Relaxed structures from a DFT study of these cases:
- an O vacancy with added N near the interface of amorphous Al2O3 on amorphous InGa3Zn2O8
- an O vacancy near the interface of amorphous Al2O3 on amorphous InGa3Zn2O8

They can include metastable forms and reference structures, such as a clean host or a free molecule. Learned potentials proposed many of the starting structures, and made any amorphous part.

A periodic cell (Al52Ga30In10NO157Zn20, charge +2, net moment 1 μB), relaxed in r2SCAN:
270
Lattice="11 0 0 0 11 0 0 0 25.3497" pbc="T T T"
O 7.864 9.411 0.217
Ga 8.318 3.953 0.322
O 0.275 9.93 0.287
In 2.485 3.917 0.503
Zn 7.579 0.359 0.687
Zn 3.62 0.679 0.726
O 5.546 7.221 0.667
Ga 9.58 9.112 0.941
Ga 5.515 5.26 0.971
Ga 3.42 7.363 1.06
O 5.81 3.216 1.212
O 3.665 5.485 1.188
O 8.963 5.491 1.166
O 1.504 7.757 1.237
In 10.995 6.209 1.287
O 8.972 2.834 1.636
O 3.009 2.287 1.697
O 3.299 10.076 1.721
O 0.369 0.998 1.81
Zn 10.909 2.873 1.772
Zn 1.435 9.746 1.93
O 8.983 10.581 2.12
O 6.268 0.366 2.15
O 0.83 4.463 2.311
O 9.852 7.814 2.328
Ga 6.027 2.1 2.62
O 6.006 5.539 2.791
Zn 8.294 6.423 2.786
O 3.931 7.819 2.818
O 7.236 8.026 3.029
Ga 10.264 0.373 3.199
Zn 8.688 3.668 3.329
Ga 5.624 7.305 3.376
In 7.276 10.034 3.444
Ga 2.827 2.006 3.475
Ga 3.85 9.847 3.454
O 0.368 9.835 3.612
O 0.931 6.711 3.848
O 7.265 2.448 3.945
O 4.645 2.547 3.866
Zn 4.775 4.583 3.895
Ga 10.702 8.076 3.961
O 2.86 0.33 4.118
Ga 1.28 4.811 4.083
O 9.997 1.899 4.265
O 8.711 5.26 4.311
Zn 2.766 7.142 4.351
O 5.423 9.769 4.392
O 1.756 2.951 4.58
O 3.112 5.225 4.676
O 8.682 10.7 4.883
O 2.953 8.912 5.051
Zn 1.606 10.349 5.136
Ga 8.307 1.532 5.213
O 5.198 7.234 5.191
Ga 5.494 2.457 5.561
O 5.9 4.269 5.605
O 10.008 7.989 5.624
O 0.52 4.7 5.82
Zn 10.695 2.916 5.866
Ga 4.626 8.859 5.984
O 6.658 1.15 6.118
In 7.796 5.016 6.221
Zn 4.787 5.847 6.392
O 8.748 2.885 6.486
In 2.434 3.844 6.534
Zn 10.733 6.321 6.58
O 4.049 2.429 6.727
In 9.106 9.571 6.658
O 0.525 10.298 6.67
O 4.53 10.457 6.995
O 7.074 9.158 7.183
O 0.948 2.437 7.417
O 1.333 7.06 7.421
Ga 6.311 10.809 7.382
O 9.182 5.76 7.5
O 6.304 6.006 7.635
Zn 1.512 0.57 7.741
O 3.633 5.082 7.732
Ga 0.841 8.744 7.738
O 4.203 8.05 7.779
O 8.831 0.251 8.032
Ga 4.441 1.905 8.438
In 8.018 2.209 8.442
O 10.099 8.863 8.452
O 6.12 1.155 8.701
Zn 2.876 6.708 8.653
Ga 3.848 9.787 8.67
In 6.169 7.818 8.756
O 3.132 0.746 8.899
Ga 5.433 4.818 8.91
O 2.008 9.551 8.861
O 7.11 3.984 9.062
Ga 0.354 2.722 9.18
Zn 8.756 5.1 9.243
O 9.632 3.202 9.491
O 4.502 3.285 9.646
O 5.47 9.688 9.63
O 0.228 0.868 9.692
Ga 9.589 10.891 9.719
O 1.615 3.938 9.768
O 4.837 6.292 9.921
Ga 9.485 7.88 9.87
O 7.757 7.328 9.98
Zn 1.875 0.049 10.343
O 10.018 6.211 10.386
Zn 6.306 0.213 10.547
O 8.215 0.948 10.539
O 2.042 6.942 10.534
Ga 3.073 3.335 10.782
O 9.818 9.448 10.942
In 0.747 5.395 11.108
O 2.953 9.807 11.29
O 2.461 1.754 11.53
In 9.139 2.541 11.6
Ga 4.462 6.327 11.711
Zn 7.874 6.28 11.718
Ga 2.151 8.282 11.81
O 10.992 3.508 11.923
O 5.332 0.992 12.046
O 3.516 4.665 12.007
O 8.234 4.411 12.111
O 6.089 6.835 12.404
Zn 3.679 0.156 12.467
O 10.32 1.098 12.823
Ga 1.102 1.543 12.804
Ga 9.845 9.073 12.768
O 3.483 7.466 12.856
O 8.489 7.824 12.945
O 0.63 8.308 12.981
O 0.646 5.612 13.258
Ga 6.199 1.789 13.414
O 1.995 0.051 13.505
Ga 6.727 8.224 13.504
O 8.042 2.079 13.611
Al 0.048 4.026 13.621
O 5.991 3.616 13.656
Zn 4.109 4.061 13.703
Al 7.838 4.04 13.786
O 6.586 10.017 13.789
O 1.283 2.852 14.067
Al 0.697 7.023 14.25
O 9.701 10.022 14.341
Ga 9.461 0.949 14.55
O 9.571 3.982 14.581
Al 3.769 7.469 14.622
O 7.554 5.571 14.714
O 4.197 5.673 14.939
O 5.699 7.598 15.009
O 5.556 1.296 15.137
O 3.368 9.212 15.132
Al 2.024 10.439 15.124
O 2.125 6.795 15.238
O 10.296 7.259 15.277
Al 6.549 10.782 15.346
O 3.319 3.386 15.471
Al 5.901 5.771 15.477
Al 1.498 2.488 15.824
Al 2.597 5.103 15.815
Al 8.701 6.516 15.784
Al 9.93 8.98 15.775
O 8.136 0.375 15.912
O 10.586 1.891 15.913
O 2.319 0.917 16.038
Al 4.845 2.668 16.126
O 0.643 9.666 16.05
O 0.907 4.277 16.158
O 8.288 8.255 16.179
Al 9.901 3.563 16.348
O 5.863 4.099 16.403
O 5.855 9.753 16.584
Al 4.174 9.326 16.713
Al 6.6 8.101 16.936
O 8.194 2.925 16.989
O 9.101 5.197 16.977
O 6.807 6.3 16.969
Al 7.365 4.508 17.265
O 4.419 7.695 17.288
Al 8.099 1.241 17.461
O 2.752 5.298 17.578
O 3.043 10.207 17.641
O 4.408 1.976 17.656
Al 1.276 9.66 17.729
O 1.667 2.514 17.796
Al 2.816 1.032 17.901
Al 3.078 6.937 18.077
O 1.677 7.992 18.097
O 10.468 3.465 18.206
Al 1.278 4.344 18.158
O 6.652 0.695 18.324
O 10.35 8.995 18.362
O 9.506 0.8 18.456
Al 0.07 1.775 18.523
O 0.151 5.86 18.516
O 1.013 0.172 18.607
O 7.041 8.585 18.635
Al 9.683 4.954 18.859
Al 0.224 7.536 18.965
Al 5.235 1.649 19.213
N 7.454 4.917 19.185
O 8.207 6.094 19.308
Al 6.508 10.212 19.405
Al 9.613 10.284 19.41
O 3.471 0.972 19.667
O 3.26 6.792 19.81
O 4.933 9.328 19.892
O 1.818 4.275 20.028
Al 7.188 7.445 19.97
O 6.063 2.946 20.185
O 5.743 6.473 20.193
O 0.543 1.863 20.254
O 8.083 10.278 20.275
Al 1.118 0.133 20.501
O 5.746 0.513 20.582
Al 6.044 4.716 20.645
O 9.864 4.73 20.622
Al 4.566 7.741 20.553
O 2.25 9.718 20.619
O 0.262 7.474 20.699
Al 3.916 10.574 20.714
Al 2.872 5.437 20.855
O 10.566 10.329 20.858
Al 1.337 3.022 21.238
O 4.323 4.582 21.394
O 7.125 8.204 21.506
Al 6.676 1.755 21.591
Al 0.107 5.8 21.58
Al 1.792 8.172 21.642
O 8.35 2.426 21.989
O 7.237 4.954 22.03
O 1.827 6.239 22.015
O 3.647 8.148 21.985
Al 7.873 9.698 21.958
Al 8.922 4.282 22.106
O 1.151 0.43 22.288
O 2.726 2.499 22.279
O 0.425 3.981 22.395
O 4.003 10.971 22.508
O 7.038 0.103 22.733
Al 4.169 3.421 22.732
Al 10.771 10.275 22.691
O 9.78 6.032 22.756
O 5.687 2.524 22.867
O 9.285 9.18 22.881
Al 2.587 0.876 23.097
O 0.933 8.871 23.088
O 5.065 6.326 23.398
Al 6.67 5.81 23.487
Al 8.824 1.844 23.617
Al 9.318 7.514 23.587
Al 4.28 7.832 23.577
Al 5.45 10.806 23.558
O 10.114 0.651 23.93
O 9.331 3.669 23.961
O 5.51 9.095 24.022
Al 0.116 3.991 24.109
O 7.67 7.13 24.115
O 4.077 3.492 24.482
O 2.172 0.588 24.741
O 2.952 8.021 24.687
Al 5.751 2.607 24.79
O 6.71 4.62 24.849
Al 1.129 8.409 24.837
O 5.178 0.868 24.922
O 7.578 1.96 24.87
O 0.962 5.223 24.996
O 10.36 7.705 25.007
O 0.597 2.651 25.146
Al 6.66 8.23 25.098
Al 0.484 0.799 25.309

A periodic cell (Al52Ga30In10NO157Zn20, charge +1), relaxed in r2SCAN:
270
Lattice="11 0 0 0 11 0 0 0 25.3497" pbc="T T T"
O 7.899 9.408 0.224
Ga 8.381 4.002 0.325
O 0.338 9.938 0.295
In 2.557 3.906 0.443
O 5.601 7.205 0.65
Zn 7.601 0.352 0.665
Zn 3.673 0.688 0.707
Ga 9.627 9.124 0.936
Ga 5.562 5.247 0.976
Ga 3.481 7.356 1.024
O 5.834 3.208 1.19
O 3.711 5.476 1.16
O 9.012 5.537 1.165
O 1.567 7.766 1.221
In 0.055 6.233 1.309
O 9.016 2.866 1.626
O 3.049 2.298 1.679
Zn 10.959 2.899 1.74
O 3.342 10.097 1.719
O 0.408 1.024 1.802
Zn 1.483 9.73 1.933
O 6.294 0.366 2.135
O 9.022 10.595 2.119
O 0.846 4.479 2.327
O 9.896 7.837 2.335
Ga 6.055 2.103 2.609
O 6.03 5.531 2.797
Zn 8.347 6.429 2.805
O 3.975 7.817 2.791
O 7.272 8.021 3.039
Ga 10.309 0.395 3.186
Zn 8.732 3.65 3.344
Ga 5.658 7.302 3.376
In 7.309 10.036 3.433
Ga 2.848 2.017 3.458
Ga 3.885 9.863 3.451
O 0.406 9.855 3.615
O 0.953 6.726 3.841
O 7.296 2.435 3.93
O 4.67 2.544 3.857
Zn 4.792 4.582 3.901
Ga 10.732 8.1 3.975
O 2.887 0.343 4.115
Ga 1.3 4.817 4.09
O 10.009 1.897 4.278
O 8.719 5.247 4.322
Zn 2.796 7.15 4.312
O 5.457 9.765 4.386
O 1.786 2.958 4.576
O 3.131 5.239 4.672
O 8.685 10.688 4.902
O 2.984 8.918 5.025
Ga 8.307 1.516 5.221
O 5.217 7.227 5.187
Zn 1.645 10.361 5.153
Ga 5.48 2.444 5.571
O 5.896 4.254 5.612
O 10.013 7.986 5.625
O 0.525 4.701 5.817
Zn 10.674 2.931 5.892
Ga 4.651 8.854 5.982
O 6.65 1.14 6.116
In 7.783 5.003 6.231
Zn 4.768 5.852 6.396
O 8.738 2.867 6.498
In 2.425 3.834 6.548
Zn 10.732 6.319 6.598
O 4.038 2.421 6.735
In 9.095 9.556 6.676
O 0.541 10.284 6.671
O 4.524 10.454 6.985
O 7.054 9.149 7.181
O 0.928 2.448 7.436
O 1.34 7.05 7.429
Ga 6.303 10.807 7.396
O 9.183 5.724 7.499
O 6.285 6.002 7.639
O 3.62 5.077 7.736
Zn 1.46 0.569 7.782
O 4.196 8.045 7.769
Ga 0.84 8.732 7.753
O 8.812 0.235 8.056
O 10.093 8.822 8.441
Ga 4.419 1.903 8.453
In 8.003 2.207 8.468
O 6.101 1.157 8.705
Zn 2.867 6.701 8.69
Ga 3.831 9.783 8.657
In 6.15 7.81 8.772
O 3.116 0.733 8.9
Ga 5.409 4.817 8.923
O 2 9.535 8.884
O 7.089 3.987 9.062
Ga 0.333 2.734 9.209
Zn 8.735 5.12 9.266
O 9.608 3.203 9.511
O 5.457 9.691 9.616
O 0.221 0.862 9.68
O 4.472 3.283 9.659
O 1.591 3.945 9.795
Ga 9.562 10.915 9.759
O 4.801 6.293 9.927
Ga 9.48 7.877 9.887
O 7.757 7.283 9.955
Zn 1.876 0.05 10.372
O 10.039 6.212 10.37
O 8.178 0.969 10.547
Zn 6.264 0.215 10.569
O 2.046 6.941 10.581
Ga 3.047 3.328 10.809
O 9.793 9.452 10.944
In 0.737 5.398 11.167
O 2.928 9.799 11.331
O 2.413 1.748 11.537
In 9.096 2.566 11.638
Ga 4.401 6.35 11.728
Zn 7.82 6.291 11.742
Ga 2.116 8.282 11.876
O 5.274 0.994 12.046
O 10.945 3.528 11.965
O 3.469 4.675 12.015
O 8.187 4.434 12.131
O 6.038 6.87 12.383
Zn 3.639 0.136 12.538
O 10.267 1.079 12.802
Ga 1.048 1.54 12.817
Ga 9.808 9.076 12.786
O 3.445 7.465 12.91
O 8.439 7.844 12.913
O 0.575 8.295 13.011
O 0.602 5.622 13.298
Ga 6.158 1.811 13.4
O 1.927 0.048 13.524
Ga 6.686 8.217 13.531
O 8.001 2.09 13.604
O 5.945 3.631 13.628
Al 0.004 4.039 13.684
Zn 4.069 4.103 13.727
Al 7.788 4.073 13.821
O 6.525 10.017 13.77
O 1.231 2.84 14.073
Al 0.619 7.023 14.314
O 9.67 10.014 14.355
Ga 9.413 0.942 14.552
O 9.508 4.013 14.612
O 7.484 5.605 14.729
Al 3.712 7.484 14.699
O 4.147 5.691 14.963
O 5.663 7.606 15.036
O 5.5 1.304 15.106
O 3.302 9.25 15.111
Al 1.94 10.442 15.158
O 2.062 6.811 15.271
O 10.214 7.236 15.344
Al 6.476 10.78 15.331
O 3.259 3.401 15.46
Al 5.847 5.778 15.534
Al 1.427 2.502 15.838
Al 9.86 8.976 15.819
O 8.084 0.331 15.888
O 10.515 1.896 15.892
Al 2.546 5.122 15.851
Al 8.593 6.497 15.889
O 2.259 0.932 16.044
Al 4.78 2.675 16.089
O 0.86 4.285 16.137
O 8.2 8.269 16.147
O 0.582 9.649 16.074
Al 9.781 3.557 16.396
O 5.783 4.103 16.372
O 5.745 9.765 16.554
Al 4.068 9.345 16.715
O 8.092 2.881 16.862
Al 6.532 8.128 16.903
O 6.745 6.315 17.028
O 8.953 5.161 17.066
O 4.226 7.686 17.192
Al 8.069 1.234 17.413
Al 7.218 4.415 17.384
O 4.361 1.97 17.614
O 2.69 5.317 17.604
O 2.92 10.184 17.654
O 1.606 2.526 17.802
Al 1.135 9.602 17.8
Al 2.744 1.023 17.896
Al 2.93 6.98 18.127
O 6.614 0.665 18.248
O 10.37 3.461 18.214
Al 1.2 4.369 18.165
O 1.472 7.946 18.243
O 10.264 9.084 18.315
O 9.448 0.855 18.463
O 0.138 5.771 18.548
O 0.943 0.187 18.632
Al 0.016 1.82 18.558
O 6.991 8.663 18.564
Al 9.543 5.021 18.959
Al 10.82 7.445 19.024
Al 5.264 1.633 19.105
N 7.223 4.24 19.243
O 8.976 6.781 19.325
Al 6.504 10.227 19.366
Al 9.592 10.345 19.395
O 3.487 0.983 19.634
O 3.456 6.832 19.798
Al 7.459 7.48 19.806
O 4.93 9.431 19.846
O 6.419 2.974 19.913
O 1.892 4.286 20.028
O 5.972 6.507 20.044
O 0.547 1.898 20.281
O 8.066 10.312 20.264
Al 1.085 0.16 20.505
Al 4.83 7.794 20.542
O 5.792 0.673 20.554
Al 6.157 4.845 20.608
O 2.228 9.756 20.622
O 9.923 4.695 20.684
O 0.298 7.481 20.736
Al 3.863 10.575 20.685
Al 2.978 5.466 20.783
O 10.533 10.363 20.864
Al 1.393 3.058 21.222
O 4.45 4.55 21.285
O 6.971 8.274 21.362
Al 6.83 1.676 21.621
Al 0.175 5.81 21.568
Al 1.844 8.163 21.569
O 3.752 8.201 21.916
Al 7.853 9.66 21.917
O 8.447 2.403 22.025
O 1.937 6.248 21.971
Al 8.963 4.282 22.107
O 7.29 4.961 22.054
O 2.796 2.495 22.237
O 1.152 0.44 22.3
O 0.542 4.005 22.423
O 4.023 10.981 22.476
O 7.048 0.073 22.705
Al 4.253 3.412 22.654
Al 10.786 10.249 22.674
O 5.781 2.536 22.789
O 9.873 6.009 22.811
O 9.277 9.147 22.838
Al 2.61 0.888 23.068
O 0.97 8.864 23.069
O 5.1 6.326 23.352
Al 6.705 5.813 23.487
Al 4.313 7.839 23.516
Al 5.459 10.797 23.524
Al 9.377 7.502 23.582
Al 8.922 1.869 23.66
O 10.152 0.627 23.968
O 9.391 3.679 23.986
O 5.539 9.096 24.018
Al 0.172 4.041 24.105
O 7.705 7.147 24.076
O 4.156 3.499 24.414
O 2.226 0.61 24.726
Al 5.814 2.612 24.75
O 3.002 8.016 24.656
Al 1.179 8.416 24.814
O 5.217 0.88 24.88
O 7.621 1.949 24.855
O 6.764 4.628 24.853
O 1.024 5.247 25.021
O 10.399 7.731 25.013
O 0.65 2.671 25.13
Al 6.699 8.234 25.081
Al 0.538 0.804 25.301

A periodic cell (Al52Ga30In10NO157Zn20, charge +3), relaxed in r2SCAN:
270
Lattice="11 0 0 0 11 0 0 0 25.3497" pbc="T T T"
O 7.856 9.417 0.219
Ga 8.306 3.959 0.329
O 0.27 9.935 0.29
In 2.475 3.922 0.509
Zn 7.576 0.365 0.688
Zn 3.619 0.682 0.727
O 5.527 7.223 0.66
Ga 9.574 9.117 0.94
Ga 5.508 5.262 0.97
Ga 3.416 7.364 1.066
O 5.814 3.223 1.215
O 3.658 5.484 1.203
O 8.957 5.493 1.173
O 1.499 7.758 1.243
In 10.986 6.212 1.273
O 8.97 2.834 1.633
O 3.005 2.289 1.697
O 3.295 10.083 1.73
O 0.369 1.01 1.813
Zn 10.906 2.885 1.773
Zn 1.432 9.744 1.931
O 8.981 10.586 2.119
O 6.264 0.371 2.151
O 0.83 4.476 2.311
O 9.85 7.816 2.328
Ga 6.024 2.103 2.622
O 6 5.545 2.792
Zn 8.291 6.429 2.786
O 3.928 7.822 2.827
O 7.23 8.031 3.023
Ga 10.264 0.378 3.196
Zn 8.686 3.67 3.322
Ga 5.622 7.309 3.378
In 7.274 10.038 3.441
Ga 2.819 2.008 3.473
Ga 3.848 9.859 3.462
O 0.364 9.839 3.614
O 4.638 2.55 3.864
O 7.258 2.457 3.95
Zn 4.763 4.58 3.878
O 0.928 6.716 3.87
Ga 10.695 8.081 3.961
O 2.854 0.338 4.132
Ga 1.276 4.824 4.088
O 9.995 1.901 4.266
O 8.715 5.262 4.306
Zn 2.757 7.157 4.35
O 5.423 9.775 4.397
O 1.757 2.97 4.577
O 3.122 5.243 4.709
O 8.674 10.703 4.885
O 2.957 8.919 5.063
Zn 1.598 10.347 5.138
Ga 8.302 1.536 5.212
O 5.219 7.247 5.204
Ga 5.486 2.459 5.558
O 5.884 4.274 5.601
O 10.008 7.993 5.63
O 0.515 4.703 5.832
Zn 10.697 2.91 5.859
Ga 4.632 8.872 5.991
O 6.657 1.161 6.127
In 7.787 4.997 6.196
Zn 4.763 5.852 6.367
O 8.747 2.895 6.484
In 2.43 3.841 6.542
Zn 10.721 6.323 6.572
O 4.045 2.435 6.73
In 9.102 9.576 6.657
O 0.515 10.3 6.672
O 4.538 10.463 7.008
O 7.072 9.156 7.188
O 0.944 2.433 7.414
O 1.311 7.058 7.437
Ga 6.322 10.814 7.388
O 9.152 5.781 7.486
O 6.284 6.012 7.611
Zn 1.516 0.568 7.736
O 3.642 5.095 7.733
Ga 0.829 8.75 7.743
O 4.202 8.052 7.783
O 8.816 0.254 8.028
Ga 4.442 1.899 8.436
In 8.016 2.214 8.437
O 10.09 8.887 8.475
O 6.123 1.159 8.709
Zn 2.87 6.727 8.652
Ga 3.849 9.79 8.679
In 6.17 7.824 8.761
O 3.13 0.747 8.902
Ga 5.407 4.821 8.9
O 2.006 9.551 8.855
O 7.102 4.011 9.016
Ga 0.345 2.718 9.176
Zn 8.76 5.11 9.24
O 9.624 3.212 9.487
O 4.5 3.285 9.641
O 5.474 9.684 9.637
O 0.218 0.867 9.694
Ga 9.586 10.876 9.711
O 1.612 3.934 9.759
O 4.849 6.297 9.921
Ga 9.484 7.882 9.886
O 7.761 7.298 9.972
Zn 1.866 0.048 10.339
O 10.031 6.209 10.374
Zn 6.317 0.207 10.546
O 8.22 0.947 10.537
O 2.052 6.939 10.532
Ga 3.069 3.33 10.774
O 9.795 9.443 10.964
In 0.756 5.392 11.103
O 2.958 9.808 11.274
O 2.464 1.751 11.527
In 9.149 2.526 11.602
Ga 4.464 6.322 11.709
Zn 7.875 6.264 11.717
Ga 2.158 8.285 11.801
O 10.995 3.5 11.92
O 5.345 0.978 12.045
O 3.512 4.663 11.998
O 8.246 4.401 12.117
O 6.095 6.813 12.417
Zn 3.687 0.154 12.451
O 10.325 1.078 12.831
Ga 1.106 1.534 12.8
Ga 9.847 9.059 12.789
O 3.49 7.469 12.851
O 8.505 7.787 12.972
O 0.642 8.308 12.977
O 0.663 5.609 13.256
Ga 6.213 1.772 13.412
O 2.009 0.046 13.496
Ga 6.739 8.202 13.512
O 8.055 2.074 13.627
O 5.997 3.6 13.634
Al 0.055 4.024 13.615
Zn 4.116 4.044 13.684
Al 7.841 4.02 13.788
O 6.608 9.993 13.793
O 1.28 2.843 14.064
Al 0.724 7.025 14.241
O 9.707 9.995 14.374
Ga 9.475 0.924 14.557
O 9.584 4 14.591
Al 3.778 7.466 14.615
O 7.558 5.541 14.751
O 4.194 5.66 14.918
O 5.706 7.576 15.018
O 5.561 1.267 15.129
O 3.392 9.21 15.135
Al 2.045 10.435 15.111
O 2.141 6.797 15.244
O 10.335 7.253 15.286
Al 6.565 10.76 15.347
O 3.317 3.372 15.457
Al 5.885 5.751 15.47
Al 8.76 6.492 15.739
Al 1.514 2.478 15.816
Al 2.604 5.094 15.8
Al 9.951 8.964 15.825
O 8.146 0.363 15.917
O 10.601 1.879 15.919
O 2.338 0.908 16.037
O 0.674 9.663 16.047
Al 4.838 2.636 16.102
O 0.914 4.27 16.157
O 8.296 8.19 16.198
Al 9.925 3.55 16.342
O 5.863 4.057 16.351
O 5.89 9.731 16.599
Al 4.201 9.327 16.713
O 8.216 2.918 16.986
O 9.091 5.201 16.998
O 6.733 6.255 17.005
Al 6.603 8.065 16.958
Al 7.352 4.477 17.204
O 4.432 7.702 17.309
Al 8.111 1.232 17.46
O 2.77 5.289 17.565
O 4.424 1.979 17.652
Al 1.328 9.676 17.711
O 3.087 10.217 17.652
O 1.682 2.509 17.79
Al 2.838 1.038 17.902
Al 1.305 4.333 18.148
Al 3.079 6.932 18.06
O 1.693 8.008 18.09
O 10.485 3.466 18.2
O 6.663 0.693 18.323
O 10.329 8.989 18.322
O 9.517 0.794 18.453
Al 0.082 1.765 18.508
O 0.177 5.882 18.489
O 1.029 0.166 18.601
O 7.054 8.54 18.666
Al 9.73 4.966 18.808
Al 0.236 7.559 18.946
N 7.263 4.972 19.094
Al 5.252 1.659 19.209
O 8.119 5.967 19.332
Al 6.52 10.216 19.409
Al 9.618 10.275 19.404
O 3.484 0.992 19.669
O 3.242 6.78 19.796
O 4.959 9.337 19.929
O 1.797 4.272 20.022
Al 7.18 7.445 20.037
O 0.538 1.858 20.241
O 6.088 2.968 20.186
O 5.722 6.512 20.276
O 8.087 10.278 20.276
Al 1.121 0.131 20.496
Al 4.512 7.757 20.545
O 5.756 0.534 20.58
O 9.818 4.803 20.58
O 2.266 9.726 20.614
Al 5.985 4.731 20.673
O 0.258 7.496 20.681
Al 3.928 10.6 20.721
Al 2.842 5.436 20.851
O 10.574 10.316 20.852
Al 1.309 3.02 21.238
O 4.288 4.573 21.39
Al 6.685 1.764 21.606
Al 0.083 5.838 21.568
Al 1.781 8.19 21.647
O 7.25 8.173 21.565
O 8.36 2.441 21.994
O 7.235 4.961 22.011
O 1.799 6.235 22.01
O 3.622 8.14 21.993
Al 7.904 9.718 21.972
Al 8.931 4.296 22.113
O 1.154 0.44 22.278
O 2.69 2.528 22.302
O 0.332 3.976 22.358
O 4.003 10.993 22.508
O 7.035 0.112 22.729
Al 4.15 3.429 22.748
O 9.759 6.053 22.741
Al 10.781 10.291 22.7
O 5.677 2.541 22.862
O 9.303 9.216 22.917
Al 2.581 0.888 23.103
O 0.936 8.883 23.09
O 5.062 6.319 23.385
Al 6.672 5.815 23.484
Al 8.832 1.863 23.628
Al 9.302 7.533 23.588
Al 4.274 7.824 23.581
Al 5.449 10.808 23.561
O 10.124 0.674 23.931
O 9.32 3.688 23.975
O 5.505 9.094 24.012
Al 0.108 3.995 24.101
O 7.666 7.127 24.137
O 4.072 3.497 24.494
O 2.169 0.588 24.743
O 2.946 8.017 24.691
Al 5.75 2.616 24.792
O 6.701 4.62 24.844
Al 1.125 8.413 24.841
O 5.176 0.875 24.92
O 7.574 1.964 24.867
O 0.96 5.229 24.977
O 10.358 7.706 25.004
O 0.599 2.66 25.141
Al 6.651 8.235 25.104
Al 0.483 0.807 25.316
